Relaxed structures from a DFT study of these cases:
- a 2-atom Rh cluster on bare wurtzite ZnO(10-10)
- a single Rh adatom on bare wurtzite ZnO(10-10)
- a 3-atom Rh cluster on bare wurtzite ZnO(10-10)
- a 4-atom Rh cluster on bare wurtzite ZnO(10-10)
- a 5-atom Rh cluster on bare wurtzite ZnO(10-10)
- a 6-atom Rh cluster on bare wurtzite ZnO(10-10)

They can include metastable forms and reference structures, such as a clean host or a free molecule. Learned potentials proposed many of the starting structures, and made any amorphous part.

A slab (O64Rh3Zn64, net moment 3 μB), relaxed in PBEsol with the first 64 atoms held:
131
Lattice="12.9027 0 0 0 10.3924 0 0 0 27.8" pbc="T T F"
O 1.607 1.972 2
O 4.833 1.972 2
O 8.059 1.972 2
O 11.284 1.972 2
O 1.607 7.168 2
O 4.833 7.168 2
O 8.059 7.168 2
O 11.284 7.168 2
Zn 1.607 0.163 2.344
Zn 4.833 0.163 2.344
Zn 8.059 0.163 2.344
Zn 11.284 0.163 2.344
Zn 1.607 5.359 2.344
Zn 4.833 5.359 2.344
Zn 8.059 5.359 2.344
Zn 11.284 5.359 2.344
Zn 3.22 2.578 2.815
Zn 6.446 2.578 2.815
Zn 9.671 2.578 2.815
Zn 12.897 2.578 2.815
Zn 3.22 7.774 2.815
Zn 6.446 7.774 2.815
Zn 9.671 7.774 2.815
Zn 12.897 7.774 2.815
O 3.22 4.541 2.964
O 6.446 4.541 2.964
O 9.671 4.541 2.964
O 12.897 4.541 2.964
O 3.22 9.737 2.964
O 6.446 9.737 2.964
O 9.671 9.737 2.964
O 12.897 9.737 2.964
O 3.22 1.941 4.765
O 6.446 1.941 4.765
O 9.671 1.941 4.765
O 12.897 1.941 4.765
O 3.22 7.137 4.765
O 6.446 7.137 4.765
O 9.671 7.137 4.765
O 12.897 7.137 4.765
Zn 3.22 5.179 4.878
Zn 6.446 5.179 4.878
Zn 9.671 5.179 4.878
Zn 12.897 5.179 4.878
Zn 3.22 10.376 4.878
Zn 6.446 10.376 4.878
Zn 9.671 10.376 4.878
Zn 12.897 10.376 4.878
Zn 1.607 2.556 5.675
Zn 4.833 2.556 5.675
Zn 8.059 2.556 5.675
Zn 11.284 2.556 5.675
Zn 1.607 7.752 5.675
Zn 4.833 7.752 5.675
Zn 8.059 7.752 5.675
Zn 11.284 7.752 5.675
O 1.607 4.53 5.758
O 4.833 4.53 5.758
O 8.059 4.53 5.758
O 11.284 4.53 5.758
O 1.607 9.726 5.758
O 4.833 9.726 5.758
O 8.059 9.726 5.758
O 11.284 9.726 5.758
O 1.619 1.948 7.578
O 4.837 1.938 7.558
O 8.055 1.939 7.558
O 11.272 1.948 7.578
Zn 1.599 5.148 7.643
Zn 11.291 5.148 7.643
Zn 4.829 5.152 7.637
Zn 8.062 5.152 7.637
O 1.605 7.125 7.562
O 4.828 7.125 7.562
O 8.063 7.125 7.562
O 11.286 7.125 7.562
Zn 1.606 10.364 7.643
Zn 4.834 10.359 7.642
Zn 8.057 10.359 7.642
Zn 11.286 10.363 7.643
Zn 3.216 7.787 8.441
Zn 6.446 7.773 8.44
Zn 9.675 7.787 8.441
Zn 3.249 2.569 8.492
Zn 6.446 2.572 8.48
Zn 9.642 2.57 8.492
Zn 12.897 2.582 8.458
Zn 12.897 7.775 8.451
O 6.446 9.725 8.545
O 3.219 4.538 8.559
O 6.446 4.542 8.557
O 9.672 4.538 8.56
O 12.897 4.545 8.582
O 3.218 9.743 8.557
O 9.673 9.743 8.557
O 12.897 9.737 8.559
O 6.445 1.931 10.333
O 12.897 1.949 10.379
O 3.264 1.953 10.4
O 9.628 1.954 10.4
O 3.206 7.131 10.356
O 6.446 7.112 10.356
O 9.685 7.131 10.357
O 12.897 7.124 10.373
Zn 6.446 5.143 10.457
Zn 3.151 5.168 10.464
Zn 9.739 5.168 10.466
Zn 12.897 5.158 10.545
Zn 3.222 10.374 10.509
Zn 6.445 10.36 10.492
Zn 9.67 10.374 10.509
Zn 12.897 10.377 10.51
Zn 1.629 2.741 10.991
Zn 11.263 2.742 10.991
Zn 4.832 7.946 10.958
Zn 8.059 7.948 10.958
Zn 1.602 7.981 10.962
Zn 11.289 7.98 10.962
Zn 4.886 2.534 11.315
Zn 8.006 2.534 11.313
O 4.792 4.631 11.312
O 8.099 4.628 11.314
O 1.607 9.781 11.338
O 4.834 9.752 11.322
O 8.057 9.753 11.322
O 11.284 9.781 11.338
O 1.603 4.55 11.379
O 11.288 4.55 11.379
Rh 5.199 3.991 13.215
Rh 7.681 3.988 13.215
Rh 6.438 2.857 14.81

A slab (O64Rh3Zn64, net moment 3 μB), relaxed in rev-vdW-DF2 with the first 64 atoms held:
131
Lattice="12.9027 0 0 0 10.3924 0 0 0 27.8" pbc="T T F"
O 1.607 1.972 2
O 4.833 1.972 2
O 8.059 1.972 2
O 11.284 1.972 2
O 1.607 7.168 2
O 4.833 7.168 2
O 8.059 7.168 2
O 11.284 7.168 2
Zn 1.607 0.163 2.344
Zn 4.833 0.163 2.344
Zn 8.059 0.163 2.344
Zn 11.284 0.163 2.344
Zn 1.607 5.359 2.344
Zn 4.833 5.359 2.344
Zn 8.059 5.359 2.344
Zn 11.284 5.359 2.344
Zn 3.22 2.578 2.815
Zn 6.446 2.578 2.815
Zn 9.671 2.578 2.815
Zn 12.897 2.578 2.815
Zn 3.22 7.774 2.815
Zn 6.446 7.774 2.815
Zn 9.671 7.774 2.815
Zn 12.897 7.774 2.815
O 3.22 4.541 2.964
O 6.446 4.541 2.964
O 9.671 4.541 2.964
O 12.897 4.541 2.964
O 3.22 9.737 2.964
O 6.446 9.737 2.964
O 9.671 9.737 2.964
O 12.897 9.737 2.964
O 3.22 1.941 4.765
O 6.446 1.941 4.765
O 9.671 1.941 4.765
O 12.897 1.941 4.765
O 3.22 7.137 4.765
O 6.446 7.137 4.765
O 9.671 7.137 4.765
O 12.897 7.137 4.765
Zn 3.22 5.179 4.878
Zn 6.446 5.179 4.878
Zn 9.671 5.179 4.878
Zn 12.897 5.179 4.878
Zn 3.22 10.376 4.878
Zn 6.446 10.376 4.878
Zn 9.671 10.376 4.878
Zn 12.897 10.376 4.878
Zn 1.607 2.556 5.675
Zn 4.833 2.556 5.675
Zn 8.059 2.556 5.675
Zn 11.284 2.556 5.675
Zn 1.607 7.752 5.675
Zn 4.833 7.752 5.675
Zn 8.059 7.752 5.675
Zn 11.284 7.752 5.675
O 1.607 4.53 5.758
O 4.833 4.53 5.758
O 8.059 4.53 5.758
O 11.284 4.53 5.758
O 1.607 9.726 5.758
O 4.833 9.726 5.758
O 8.059 9.726 5.758
O 11.284 9.726 5.758
O 1.618 1.948 7.599
O 4.837 1.939 7.58
O 8.055 1.939 7.58
O 11.273 1.948 7.6
O 1.604 7.126 7.585
O 4.828 7.127 7.583
O 8.063 7.127 7.583
O 11.287 7.126 7.585
Zn 1.598 5.138 7.669
Zn 4.826 5.144 7.66
Zn 8.066 5.144 7.66
Zn 11.293 5.138 7.669
Zn 4.833 10.349 7.666
Zn 8.058 10.349 7.667
Zn 1.605 10.353 7.668
Zn 11.286 10.353 7.668
Zn 3.248 2.555 8.549
Zn 6.446 2.555 8.539
Zn 9.643 2.555 8.549
Zn 12.897 2.569 8.518
Zn 3.216 7.772 8.502
Zn 6.446 7.761 8.498
Zn 9.675 7.771 8.502
Zn 12.897 7.76 8.513
O 3.218 4.536 8.618
O 6.446 4.538 8.602
O 9.673 4.537 8.619
O 12.897 4.545 8.646
O 3.218 9.742 8.616
O 6.446 9.727 8.604
O 9.673 9.742 8.616
O 12.897 9.736 8.62
O 6.445 1.936 10.415
O 3.207 7.125 10.432
O 6.446 7.108 10.427
O 9.684 7.125 10.433
O 3.265 1.95 10.473
O 12.897 1.946 10.456
O 9.628 1.95 10.473
Zn 3.158 5.148 10.543
Zn 6.446 5.126 10.512
Zn 9.732 5.148 10.545
O 12.897 7.119 10.451
Zn 12.897 5.141 10.63
Zn 3.223 10.359 10.585
Zn 6.445 10.35 10.568
Zn 9.669 10.359 10.585
Zn 12.897 10.362 10.588
Zn 1.631 2.715 11.14
Zn 11.262 2.716 11.14
Zn 4.833 7.918 11.108
Zn 8.058 7.92 11.108
Zn 1.604 7.952 11.114
Zn 11.287 7.952 11.114
Zn 4.883 2.512 11.434
Zn 8.009 2.512 11.432
O 4.805 4.625 11.425
O 8.086 4.622 11.427
O 4.835 9.745 11.437
O 8.056 9.747 11.438
O 1.609 4.544 11.498
O 11.282 4.544 11.499
O 1.608 9.773 11.455
O 11.284 9.773 11.455
Rh 5.184 3.98 13.356
Rh 7.694 3.976 13.357
Rh 6.436 2.763 14.921

A slab (O64Rh4Zn64, net moment 4 μB), relaxed in r2SCAN+rVV10 with the first 64 atoms held:
132
Lattice="12.9027 0 0 0 10.3924 0 0 0 27.8" pbc="T T F"
O 1.607 1.972 2
O 4.833 1.972 2
O 8.059 1.972 2
O 11.284 1.972 2
O 1.607 7.168 2
O 4.833 7.168 2
O 8.059 7.168 2
O 11.284 7.168 2
Zn 1.607 0.163 2.344
Zn 4.833 0.163 2.344
Zn 8.059 0.163 2.344
Zn 11.284 0.163 2.344
Zn 1.607 5.359 2.344
Zn 4.833 5.359 2.344
Zn 8.059 5.359 2.344
Zn 11.284 5.359 2.344
Zn 3.22 2.578 2.815
Zn 6.446 2.578 2.815
Zn 9.671 2.578 2.815
Zn 12.897 2.578 2.815
Zn 3.22 7.774 2.815
Zn 6.446 7.774 2.815
Zn 9.671 7.774 2.815
Zn 12.897 7.774 2.815
O 3.22 4.541 2.964
O 6.446 4.541 2.964
O 9.671 4.541 2.964
O 12.897 4.541 2.964
O 3.22 9.737 2.964
O 6.446 9.737 2.964
O 9.671 9.737 2.964
O 12.897 9.737 2.964
O 3.22 1.941 4.765
O 6.446 1.941 4.765
O 9.671 1.941 4.765
O 12.897 1.941 4.765
O 3.22 7.137 4.765
O 6.446 7.137 4.765
O 9.671 7.137 4.765
O 12.897 7.137 4.765
Zn 3.22 5.179 4.878
Zn 6.446 5.179 4.878
Zn 9.671 5.179 4.878
Zn 12.897 5.179 4.878
Zn 3.22 10.376 4.878
Zn 6.446 10.376 4.878
Zn 9.671 10.376 4.878
Zn 12.897 10.376 4.878
Zn 1.607 2.556 5.675
Zn 4.833 2.556 5.675
Zn 8.059 2.556 5.675
Zn 11.284 2.556 5.675
Zn 1.607 7.752 5.675
Zn 4.833 7.752 5.675
Zn 8.059 7.752 5.675
Zn 11.284 7.752 5.675
O 1.607 4.53 5.758
O 4.833 4.53 5.758
O 8.059 4.53 5.758
O 11.284 4.53 5.758
O 1.607 9.726 5.758
O 4.833 9.726 5.758
O 8.059 9.726 5.758
O 11.284 9.726 5.758
O 8.037 1.935 7.535
O 11.306 1.935 7.534
O 1.585 1.939 7.585
O 4.855 1.939 7.585
Zn 8 5.166 7.614
Zn 11.343 5.166 7.614
O 1.602 7.122 7.571
O 4.838 7.122 7.571
O 8.026 7.136 7.553
O 11.317 7.136 7.553
Zn 8.017 10.37 7.611
Zn 11.325 10.37 7.611
Zn 1.6 5.135 7.662
Zn 4.84 5.135 7.662
Zn 1.593 10.355 7.662
Zn 4.846 10.354 7.661
Zn 9.671 2.64 8.367
O 9.671 4.595 8.42
Zn 9.671 7.724 8.391
Zn 3.22 7.77 8.446
O 9.671 9.682 8.413
Zn 3.22 2.556 8.465
Zn 6.482 2.573 8.521
Zn 12.861 2.572 8.522
Zn 0.003 7.771 8.48
Zn 6.437 7.769 8.48
O 3.22 4.522 8.561
O 6.452 4.542 8.605
O 12.891 4.542 8.605
O 3.22 9.733 8.564
O 6.463 9.734 8.614
O 12.88 9.735 8.615
Zn 9.673 0.06 10.172
O 9.673 1.987 10.159
Zn 9.672 5.139 10.296
O 9.671 7.133 10.31
O 3.221 1.933 10.401
O 6.504 1.946 10.414
O 12.84 1.947 10.416
O 3.22 7.117 10.365
O 6.487 7.113 10.406
O 12.857 7.114 10.405
Zn 3.22 5.139 10.511
Zn 3.22 10.352 10.524
Zn 6.521 5.111 10.578
Zn 12.822 5.111 10.577
Zn 6.487 10.386 10.569
Zn 12.853 10.387 10.571
Zn 1.577 2.729 11.009
Zn 4.865 2.729 11.009
Zn 1.597 7.915 10.978
Zn 4.843 7.915 10.979
Zn 8.091 7.946 10.997
Zn 11.253 7.946 10.998
O 1.588 4.555 11.32
O 4.852 4.555 11.32
O 1.581 9.732 11.316
O 4.858 9.732 11.316
Zn 8.146 2.489 11.385
Zn 11.199 2.495 11.386
O 8.178 4.534 11.351
O 11.165 4.536 11.351
O 8.201 9.778 11.358
O 11.14 9.777 11.36
Rh 9.664 0.482 12.736
Rh 9.667 3.821 12.907
Rh 8.352 2.091 13.928
Rh 10.982 2.087 13.923

A slab (O64Rh4Zn64, net moment 2 μB), relaxed in r2SCAN+rVV10 with the first 64 atoms held:
132
Lattice="12.9027 0 0 0 10.3924 0 0 0 27.8" pbc="T T F"
O 1.607 1.972 2
O 4.833 1.972 2
O 8.059 1.972 2
O 11.284 1.972 2
O 1.607 7.168 2
O 4.833 7.168 2
O 8.059 7.168 2
O 11.284 7.168 2
Zn 1.607 0.163 2.344
Zn 4.833 0.163 2.344
Zn 8.059 0.163 2.344
Zn 11.284 0.163 2.344
Zn 1.607 5.359 2.344
Zn 4.833 5.359 2.344
Zn 8.059 5.359 2.344
Zn 11.284 5.359 2.344
Zn 3.22 2.578 2.815
Zn 6.446 2.578 2.815
Zn 9.671 2.578 2.815
Zn 12.897 2.578 2.815
Zn 3.22 7.774 2.815
Zn 6.446 7.774 2.815
Zn 9.671 7.774 2.815
Zn 12.897 7.774 2.815
O 3.22 4.541 2.964
O 6.446 4.541 2.964
O 9.671 4.541 2.964
O 12.897 4.541 2.964
O 3.22 9.737 2.964
O 6.446 9.737 2.964
O 9.671 9.737 2.964
O 12.897 9.737 2.964
O 3.22 1.941 4.765
O 6.446 1.941 4.765
O 9.671 1.941 4.765
O 12.897 1.941 4.765
O 3.22 7.137 4.765
O 6.446 7.137 4.765
O 9.671 7.137 4.765
O 12.897 7.137 4.765
Zn 3.22 5.179 4.878
Zn 6.446 5.179 4.878
Zn 9.671 5.179 4.878
Zn 12.897 5.179 4.878
Zn 3.22 10.376 4.878
Zn 6.446 10.376 4.878
Zn 9.671 10.376 4.878
Zn 12.897 10.376 4.878
Zn 1.607 2.556 5.675
Zn 4.833 2.556 5.675
Zn 8.059 2.556 5.675
Zn 11.284 2.556 5.675
Zn 1.607 7.752 5.675
Zn 4.833 7.752 5.675
Zn 8.059 7.752 5.675
Zn 11.284 7.752 5.675
O 1.607 4.53 5.758
O 4.833 4.53 5.758
O 8.059 4.53 5.758
O 11.284 4.53 5.758
O 1.607 9.726 5.758
O 4.833 9.726 5.758
O 8.059 9.726 5.758
O 11.284 9.726 5.758
O 1.619 1.929 7.536
O 11.268 1.912 7.521
O 4.851 1.931 7.558
O 8.101 1.942 7.581
Zn 8.047 5.132 7.649
Zn 1.629 5.171 7.621
Zn 11.253 5.161 7.634
O 1.615 7.141 7.56
O 4.824 7.125 7.569
O 8.045 7.117 7.556
O 11.277 7.139 7.568
Zn 11.297 10.347 7.64
Zn 1.599 10.357 7.641
Zn 4.832 10.351 7.646
Zn 8.064 10.366 7.641
Zn 4.826 5.144 7.653
Zn 3.22 2.596 8.416
Zn 12.873 2.632 8.365
Zn 6.443 7.778 8.441
Zn 9.651 7.762 8.443
Zn 6.475 2.557 8.456
Zn 9.736 2.562 8.541
O 9.662 4.528 8.545
O 0.002 4.591 8.503
Zn 12.9 7.739 8.452
Zn 3.219 7.755 8.468
O 6.43 4.521 8.561
O 3.203 4.555 8.594
O 0.002 9.697 8.579
O 3.209 9.718 8.571
O 6.45 9.737 8.567
O 9.68 9.723 8.561
O 12.85 1.97 10.154
O 3.298 1.931 10.288
O 9.629 7.076 10.341
Zn 12.85 0.063 10.437
O 6.477 1.931 10.381
O 9.774 1.962 10.432
Zn 12.886 5.069 10.438
O 0.044 7.097 10.382
O 3.164 7.122 10.403
O 6.439 7.125 10.353
Zn 9.648 0.024 10.454
Zn 9.666 5.073 10.509
Zn 6.436 5.155 10.507
Zn 3.286 10.377 10.472
Zn 6.451 10.361 10.531
Zn 3.148 5.128 10.558
Zn 1.609 2.454 11.044
Zn 8.134 2.715 11.007
Zn 4.872 2.782 10.972
Zn 11.269 7.747 10.975
Zn 4.819 7.895 10.988
Zn 8.052 7.942 10.977
Zn 1.587 7.993 11.03
O 8.03 4.534 11.328
O 4.801 4.588 11.332
O 11.29 4.555 11.309
O 11.253 9.602 11.289
O 4.839 9.71 11.338
O 8.084 9.751 11.334
O 1.55 4.442 11.41
O 1.62 9.832 11.397
Zn 11.488 2.66 11.57
Rh 11.532 0.515 12.888
Rh 1.009 0.844 12.971
Rh 0.684 3.388 13.101
Rh 12.332 2.043 14.523

A slab (O64Rh4Zn64, net moment 4 μB), relaxed in r2SCAN+rVV10 with the first 64 atoms held:
132
Lattice="12.9027 0 0 0 10.3924 0 0 0 27.8" pbc="T T F"
O 1.607 1.972 2
O 4.833 1.972 2
O 8.059 1.972 2
O 11.284 1.972 2
O 1.607 7.168 2
O 4.833 7.168 2
O 8.059 7.168 2
O 11.284 7.168 2
Zn 1.607 0.163 2.344
Zn 4.833 0.163 2.344
Zn 8.059 0.163 2.344
Zn 11.284 0.163 2.344
Zn 1.607 5.359 2.344
Zn 4.833 5.359 2.344
Zn 8.059 5.359 2.344
Zn 11.284 5.359 2.344
Zn 3.22 2.578 2.815
Zn 6.446 2.578 2.815
Zn 9.671 2.578 2.815
Zn 12.897 2.578 2.815
Zn 3.22 7.774 2.815
Zn 6.446 7.774 2.815
Zn 9.671 7.774 2.815
Zn 12.897 7.774 2.815
O 3.22 4.541 2.964
O 6.446 4.541 2.964
O 9.671 4.541 2.964
O 12.897 4.541 2.964
O 3.22 9.737 2.964
O 6.446 9.737 2.964
O 9.671 9.737 2.964
O 12.897 9.737 2.964
O 3.22 1.941 4.765
O 6.446 1.941 4.765
O 9.671 1.941 4.765
O 12.897 1.941 4.765
O 3.22 7.137 4.765
O 6.446 7.137 4.765
O 9.671 7.137 4.765
O 12.897 7.137 4.765
Zn 3.22 5.179 4.878
Zn 6.446 5.179 4.878
Zn 9.671 5.179 4.878
Zn 12.897 5.179 4.878
Zn 3.22 10.376 4.878
Zn 6.446 10.376 4.878
Zn 9.671 10.376 4.878
Zn 12.897 10.376 4.878
Zn 1.607 2.556 5.675
Zn 4.833 2.556 5.675
Zn 8.059 2.556 5.675
Zn 11.284 2.556 5.675
Zn 1.607 7.752 5.675
Zn 4.833 7.752 5.675
Zn 8.059 7.752 5.675
Zn 11.284 7.752 5.675
O 1.607 4.53 5.758
O 4.833 4.53 5.758
O 8.059 4.53 5.758
O 11.284 4.53 5.758
O 1.607 9.726 5.758
O 4.833 9.726 5.758
O 8.059 9.726 5.758
O 11.284 9.726 5.758
O 1.604 7.123 7.538
O 4.858 7.105 7.516
O 1.596 1.945 7.558
O 4.838 1.942 7.567
O 8.067 1.926 7.558
O 11.289 1.927 7.567
Zn 4.823 5.149 7.64
Zn 1.615 5.158 7.638
Zn 8.045 5.163 7.648
Zn 11.283 5.152 7.646
O 8.029 7.131 7.575
O 11.273 7.125 7.558
Zn 8.073 10.334 7.643
Zn 1.583 10.367 7.622
Zn 4.854 10.355 7.639
Zn 11.293 10.34 7.653
Zn 6.46 2.573 8.444
Zn 9.672 2.579 8.444
Zn 0 7.792 8.414
Zn 3.254 7.83 8.355
Zn 3.216 2.538 8.453
Zn 12.895 2.553 8.468
Zn 6.396 7.756 8.522
Zn 9.65 7.755 8.455
O 6.458 9.722 8.529
O 3.203 9.784 8.509
O 0.006 4.517 8.566
O 3.213 4.5 8.577
O 6.429 4.532 8.582
O 9.666 4.538 8.566
O 9.686 9.719 8.559
O 0.009 9.75 8.596
O 3.329 7.17 10.148
O 6.482 1.898 10.343
O 12.857 7.13 10.287
O 0.032 1.909 10.4
O 3.165 1.886 10.373
O 9.677 1.925 10.356
Zn 3.263 5.257 10.424
O 6.374 7.144 10.409
O 9.655 7.125 10.379
Zn 6.436 5.201 10.499
Zn 9.66 5.163 10.526
Zn 12.843 5.187 10.46
Zn 3.197 10.255 10.464
Zn 6.461 10.288 10.481
Zn 9.686 10.346 10.507
Zn 0.067 10.307 10.57
Zn 4.833 2.54 10.988
Zn 8.067 2.747 10.979
Zn 11.294 2.71 10.984
Zn 1.617 2.755 11.026
Zn 1.668 7.712 11.011
Zn 8.005 7.913 11.001
Zn 11.274 7.961 10.964
O 4.822 4.394 11.344
O 11.285 4.525 11.328
O 8.031 4.555 11.339
O 8.082 9.734 11.32
O 4.832 9.778 11.259
O 11.311 9.767 11.338
O 1.597 4.591 11.383
Zn 4.735 7.862 11.481
O 1.648 9.617 11.453
Rh 4.444 5.694 12.944
Rh 2.06 6.056 12.869
Rh 2.537 8.401 13.295
Rh 4.665 7.73 14.052

A slab (O64Rh4Zn64, net moment 4 μB), relaxed in r2SCAN+rVV10 with the first 64 atoms held:
132
Lattice="12.9027 0 0 0 10.3924 0 0 0 27.8" pbc="T T F"
O 1.607 1.972 2
O 4.833 1.972 2
O 8.059 1.972 2
O 11.284 1.972 2
O 1.607 7.168 2
O 4.833 7.168 2
O 8.059 7.168 2
O 11.284 7.168 2
Zn 1.607 0.163 2.344
Zn 4.833 0.163 2.344
Zn 8.059 0.163 2.344
Zn 11.284 0.163 2.344
Zn 1.607 5.359 2.344
Zn 4.833 5.359 2.344
Zn 8.059 5.359 2.344
Zn 11.284 5.359 2.344
Zn 3.22 2.578 2.815
Zn 6.446 2.578 2.815
Zn 9.671 2.578 2.815
Zn 12.897 2.578 2.815
Zn 3.22 7.774 2.815
Zn 6.446 7.774 2.815
Zn 9.671 7.774 2.815
Zn 12.897 7.774 2.815
O 3.22 4.541 2.964
O 6.446 4.541 2.964
O 9.671 4.541 2.964
O 12.897 4.541 2.964
O 3.22 9.737 2.964
O 6.446 9.737 2.964
O 9.671 9.737 2.964
O 12.897 9.737 2.964
O 3.22 1.941 4.765
O 6.446 1.941 4.765
O 9.671 1.941 4.765
O 12.897 1.941 4.765
O 3.22 7.137 4.765
O 6.446 7.137 4.765
O 9.671 7.137 4.765
O 12.897 7.137 4.765
Zn 3.22 5.179 4.878
Zn 6.446 5.179 4.878
Zn 9.671 5.179 4.878
Zn 12.897 5.179 4.878
Zn 3.22 10.376 4.878
Zn 6.446 10.376 4.878
Zn 9.671 10.376 4.878
Zn 12.897 10.376 4.878
Zn 1.607 2.556 5.675
Zn 4.833 2.556 5.675
Zn 8.059 2.556 5.675
Zn 11.284 2.556 5.675
Zn 1.607 7.752 5.675
Zn 4.833 7.752 5.675
Zn 8.059 7.752 5.675
Zn 11.284 7.752 5.675
O 1.607 4.53 5.758
O 4.833 4.53 5.758
O 8.059 4.53 5.758
O 11.284 4.53 5.758
O 1.607 9.726 5.758
O 4.833 9.726 5.758
O 8.059 9.726 5.758
O 11.284 9.726 5.758
O 4.837 7.125 7.545
O 8.055 7.125 7.545
O 1.599 1.931 7.557
O 4.822 1.943 7.56
O 8.07 1.943 7.56
O 11.292 1.931 7.558
Zn 1.607 5.168 7.641
Zn 4.837 5.167 7.629
Zn 8.055 5.167 7.629
Zn 11.284 5.168 7.641
O 1.629 7.137 7.578
O 11.263 7.137 7.578
Zn 1.598 10.34 7.64
Zn 11.293 10.34 7.641
Zn 4.813 10.354 7.631
Zn 8.079 10.354 7.631
Zn 6.446 2.546 8.435
Zn 3.206 2.571 8.439
Zn 9.685 2.571 8.44
Zn 12.897 2.582 8.444
Zn 6.445 7.821 8.444
Zn 12.897 7.764 8.45
Zn 3.266 7.772 8.502
Zn 9.625 7.772 8.502
O 3.21 9.733 8.537
O 9.681 9.733 8.538
O 6.446 9.777 8.497
O 3.23 4.534 8.562
O 6.446 4.511 8.56
O 9.662 4.534 8.563
O 12.897 4.543 8.569
O 12.897 9.726 8.559
O 3.189 1.907 10.348
O 6.447 1.884 10.346
O 9.702 1.908 10.349
O 6.445 7.19 10.265
O 12.897 1.931 10.358
Zn 6.446 5.264 10.388
O 3.275 7.149 10.398
O 9.616 7.149 10.398
O 12.897 7.133 10.374
Zn 3.186 5.209 10.454
Zn 9.706 5.209 10.455
Zn 12.897 5.175 10.525
Zn 6.446 10.241 10.46
Zn 3.222 10.296 10.488
Zn 9.669 10.298 10.489
Zn 12.897 10.348 10.508
Zn 4.824 2.594 10.976
Zn 8.068 2.598 10.977
Zn 1.599 2.748 10.981
Zn 11.293 2.748 10.981
Zn 1.637 7.931 10.98
Zn 11.255 7.932 10.98
O 4.822 4.451 11.306
O 8.069 4.455 11.309
O 1.623 4.559 11.339
O 11.268 4.558 11.339
O 1.601 9.745 11.33
O 4.827 9.729 11.287
O 8.064 9.729 11.289
O 11.29 9.746 11.33
Zn 4.923 7.828 11.415
Zn 7.967 7.828 11.412
Rh 5.249 5.685 12.896
Rh 7.636 5.692 12.898
Rh 5.269 7.731 14.012
Rh 7.607 7.742 14.009

A slab (O64Rh4Zn64, net moment 6 μB), relaxed in r2SCAN+rVV10 with the first 64 atoms held:
132
Lattice="12.9027 0 0 0 10.3924 0 0 0 27.8" pbc="T T F"
O 1.607 1.972 2
O 4.833 1.972 2
O 8.059 1.972 2
O 11.284 1.972 2
O 1.607 7.168 2
O 4.833 7.168 2
O 8.059 7.168 2
O 11.284 7.168 2
Zn 1.607 0.163 2.344
Zn 4.833 0.163 2.344
Zn 8.059 0.163 2.344
Zn 11.284 0.163 2.344
Zn 1.607 5.359 2.344
Zn 4.833 5.359 2.344
Zn 8.059 5.359 2.344
Zn 11.284 5.359 2.344
Zn 3.22 2.578 2.815
Zn 6.446 2.578 2.815
Zn 9.671 2.578 2.815
Zn 12.897 2.578 2.815
Zn 3.22 7.774 2.815
Zn 6.446 7.774 2.815
Zn 9.671 7.774 2.815
Zn 12.897 7.774 2.815
O 3.22 4.541 2.964
O 6.446 4.541 2.964
O 9.671 4.541 2.964
O 12.897 4.541 2.964
O 3.22 9.737 2.964
O 6.446 9.737 2.964
O 9.671 9.737 2.964
O 12.897 9.737 2.964
O 3.22 1.941 4.765
O 6.446 1.941 4.765
O 9.671 1.941 4.765
O 12.897 1.941 4.765
O 3.22 7.137 4.765
O 6.446 7.137 4.765
O 9.671 7.137 4.765
O 12.897 7.137 4.765
Zn 3.22 5.179 4.878
Zn 6.446 5.179 4.878
Zn 9.671 5.179 4.878
Zn 12.897 5.179 4.878
Zn 3.22 10.376 4.878
Zn 6.446 10.376 4.878
Zn 9.671 10.376 4.878
Zn 12.897 10.376 4.878
Zn 1.607 2.556 5.675
Zn 4.833 2.556 5.675
Zn 8.059 2.556 5.675
Zn 11.284 2.556 5.675
Zn 1.607 7.752 5.675
Zn 4.833 7.752 5.675
Zn 8.059 7.752 5.675
Zn 11.284 7.752 5.675
O 1.607 4.53 5.758
O 4.833 4.53 5.758
O 8.059 4.53 5.758
O 11.284 4.53 5.758
O 1.607 9.726 5.758
O 4.833 9.726 5.758
O 8.059 9.726 5.758
O 11.284 9.726 5.758
O 4.823 7.118 7.529
O 8.069 7.117 7.528
O 1.606 1.925 7.563
O 4.824 1.941 7.561
O 8.067 1.941 7.561
O 11.286 1.925 7.563
Zn 1.613 5.159 7.645
Zn 4.842 5.158 7.638
Zn 8.049 5.157 7.638
Zn 11.278 5.159 7.644
O 1.622 7.13 7.57
O 11.269 7.131 7.57
Zn 4.809 10.358 7.629
Zn 8.082 10.358 7.629
Zn 1.609 10.334 7.652
Zn 11.283 10.334 7.652
Zn 6.446 2.533 8.449
Zn 12.897 2.581 8.439
Zn 6.447 7.828 8.38
Zn 3.214 2.556 8.457
Zn 9.678 2.556 8.456
Zn 3.254 7.779 8.471
Zn 9.637 7.779 8.474
Zn 12.897 7.751 8.453
O 6.445 9.787 8.506
O 3.234 4.52 8.568
O 6.446 4.493 8.566
O 9.658 4.521 8.567
O 12.897 4.541 8.564
O 3.226 9.742 8.574
O 9.667 9.741 8.571
O 12.898 9.714 8.553
O 6.447 7.156 10.163
O 12.897 1.924 10.349
O 3.239 1.903 10.378
O 6.445 1.91 10.383
O 9.655 1.903 10.377
Zn 6.446 5.257 10.41
O 3.235 7.14 10.353
O 9.655 7.141 10.356
O 12.897 7.121 10.381
Zn 3.178 5.197 10.462
Zn 9.713 5.197 10.461
Zn 12.896 5.156 10.528
Zn 3.283 10.293 10.548
Zn 6.446 10.269 10.451
Zn 9.611 10.293 10.545
Zn 12.898 10.344 10.497
Zn 1.613 2.711 10.978
Zn 4.838 2.699 11.004
Zn 8.055 2.693 11.003
Zn 11.28 2.712 10.979
Zn 1.623 7.945 10.981
Zn 11.267 7.945 10.982
O 1.619 4.524 11.327
O 11.27 4.526 11.33
Zn 4.882 7.755 11.29
Zn 8.008 7.756 11.3
O 1.616 9.761 11.314
O 11.277 9.761 11.314
O 4.833 4.544 11.358
O 8.059 4.539 11.353
O 4.885 9.679 11.374
O 8.009 9.681 11.368
Rh 5.153 5.873 12.989
Rh 7.739 5.862 12.987
Rh 6.435 8.235 13.23
Rh 6.465 6.566 14.965
